Relaxed structures from a DFT study of TaBr5 (Pnma)

They can include metastable forms and reference structures, such as a clean host or a free molecule. Learned potentials proposed many of the starting structures, and made any amorphous part.

A crystal (TaBr5), relaxed in rev-vdW-DF2:
{"group": "Pnma", "cell": {"a": 13.049, "b": 18.834, "c": 6.182}, "sites": [["Br", "4c", 0.047, 0.25, 0.7648], ["Br", "4c", 0.2027, 0.25, 0.2251], ["Br", "8d", 0.0295, 0.6519, 0.7726], ["Br", "8d", 0.0413, 0.0579, 0.7468], ["Br", "8d", 0.2083, 0.0575, 0.2417], ["Br", "8d", 0.2206, 0.652, 0.2632], ["Ta", "8d", 0.1248, 0.1397, 0.9948]]}

A crystal (TaBr5), relaxed in rev-vdW-DF2:
{"group": "C2/m", "cell": {"a": 19.582, "b": 18.831, "c": 6.184, "beta": 90.54}, "sites": [["Br", "4i", 0.052, 0.5, 0.2315], ["Br", "4i", 0.1148, 0, 0.7149], ["Br", "4i", 0.2187, 0, 0.2588], ["Br", "8j", 0.0558, 0.3075, 0.248], ["Br", "8j", 0.064, 0.0983, 0.2513], ["Br", "8j", 0.1028, 0.4019, 0.7703], ["Br", "8j", 0.1111, 0.1922, 0.7333], ["Br", "8j", 0.2227, 0.1923, 0.2421], ["Br", "8j", 0.2303, 0.402, 0.2774], ["Ta", "4g", 0, 0.3896, 0], ["Ta", "8j", 0.1668, 0.1103, 0.4872]]}
